Relaxed surfaces of MgSiAl2N4 (I-42m)

Miller indices refer to the conventional cell with roughly a = 4.4 Å, c = 8.7 Å. A slab's termination, or an adsorbate's site, needn't be the most stable one. Unless it was free, the lattice is the bulk crystal's, which may come from another functional.

A (102) slab (14 Al, 7 Mg, 28 N and 7 Si atoms), relaxed in r2SCAN:
56
Lattice="4.4655 0 0 0 12.2723 0 0 0 23.7015" pbc="T T F"
N 1.443 5.914 7.149
Mg 2.115 1.244 7.217
N 1.003 2.873 7.194
Al 2.067 4.247 7.445
N 1.264 8.796 7.37
N 1.053 11.854 7.358
Al 2.067 10.416 7.506
Si 2.079 7.355 7.558
Al 0.023 2.672 8.724
Mg 0.009 5.728 8.687
N 3.291 7.41 8.748
N 3.493 10.445 8.673
Si 0.025 11.925 8.724
N 3.47 1.069 8.817
Al 0.005 8.857 8.787
N 3.255 4.126 8.889
N 1.246 2.699 10.238
N 0.973 11.923 10.236
Al 2.234 1.084 10.282
Si 2.242 4.13 10.336
N 1.255 5.596 10.395
Al 2.251 7.2 10.367
N 1.021 8.655 10.398
Mg 2.251 10.321 10.354
N 3.218 4.165 11.792
Al 0.015 5.569 11.845
N 3.512 7.213 11.761
N 3.218 0.881 11.91
Mg 0.002 2.523 11.851
Si 0.03 8.659 11.851
N 3.512 10.105 11.941
Al 0.015 11.749 11.856
Mg 2.251 6.997 13.348
N 1.021 8.664 13.303
Al 2.251 10.119 13.334
N 1.255 11.723 13.307
Si 2.242 0.917 13.365
Al 2.234 3.962 13.42
N 1.246 2.347 13.464
N 0.973 5.396 13.465
N 3.255 0.921 14.813
N 3.47 3.977 14.884
Al 0.005 8.462 14.915
Al 0.023 2.374 14.977
Si 0.025 5.393 14.977
N 3.493 6.874 15.028
N 3.291 9.908 14.953
Mg 0.009 11.591 15.015
Si 2.079 9.964 16.143
Al 2.067 6.902 16.196
Al 2.067 0.799 16.256
N 1.053 5.464 16.343
N 1.264 8.522 16.332
N 1.003 2.174 16.507
Mg 2.115 3.802 16.484
N 1.443 11.404 16.553

A (103) slab (20 Al, 10 Mg, 40 N and 10 Si atoms), relaxed in r2SCAN with the first 30 atoms held:
80
Lattice="8.2197 0 0 2.426 8.5952 0 0 0 26.1983" pbc="T T F"
N 4.984 4.259 11.099
N 6.197 8.556 11.099
Al 6.265 2.872 11.317
Al 7.478 7.169 11.317
N 7.94 3.693 11.674
N 9.153 7.991 11.674
Mg 0.942 2.054 11.911
Mg 2.155 6.352 11.911
N 2.84 2.813 12.149
N 4.053 7.111 12.149
Al 3.839 1.237 12.505
Al 5.052 5.534 12.505
N 5.655 1.749 12.724
N 6.868 6.047 12.724
Si 6.735 0.419 13.099
Si 7.948 4.717 13.099
N 8.352 0.988 13.474
N 9.565 5.286 13.474
Al 2.626 3.899 13.693
Al 3.839 8.197 13.693
N 3.088 0.423 14.05
N 4.301 4.721 14.05
Mg 5.522 3.081 14.287
Mg 6.735 7.379 14.287
N 7.42 3.84 14.524
N 8.633 8.138 14.524
Al 8.419 2.264 14.881
Al 9.632 6.561 14.881
N 2.016 2.776 15.1
N 3.229 7.074 15.1
Mg 2.777 7.625 6.958
N 1.665 0.513 7.384
N 3.271 5.541 7.352
Al 3.965 3.938 7.801
N 5.783 3.851 7.939
Al 5.254 7.89 7.954
N 7.052 8.115 7.959
Si 6.929 2.876 8.585
Si 8.178 7.143 8.636
Al 1.574 1.791 8.727
N 8.552 3.211 8.702
N 9.81 7.538 8.705
Al 2.894 6.139 9.028
N 3.264 2.73 9.162
Mg 4.523 1.102 9.372
N 4.582 6.936 9.415
Mg 5.791 5.319 9.454
N 6.437 1.738 9.773
N 7.707 6.015 9.801
Al 7.521 0.236 10.129
Al 8.735 4.451 10.094
N 1.081 0.742 10.355
N 2.279 5.011 10.384
Si 3.356 3.668 10.696
Si 4.578 8.013 10.762
Si 3.111 1.465 15.436
Si 4.31 5.721 15.501
N 4.713 2.038 15.843
N 5.935 6.297 15.813
Al 5.95 0.665 16.073
Al 7.159 4.909 16.1
N 7.647 1.392 16.413
N 8.867 5.693 16.411
N 2.563 0.542 16.784
Mg 1.962 4.139 16.819
Mg 3.108 8.402 16.752
N 3.881 4.881 17.035
Al 5.999 7.57 17.177
Al 4.84 3.196 17.467
N 6.631 3.771 17.488
N 7.85 8.072 17.506
Si 7.823 2.626 17.583
Si 9.056 6.893 17.594
Al 2.494 1.717 18.238
N 1.093 2.847 18.222
N 2.299 7.148 18.279
Al 3.911 6.266 18.401
N 4.123 2.14 18.812
N 5.337 7.273 18.846
Mg 4.457 0.193 19.24
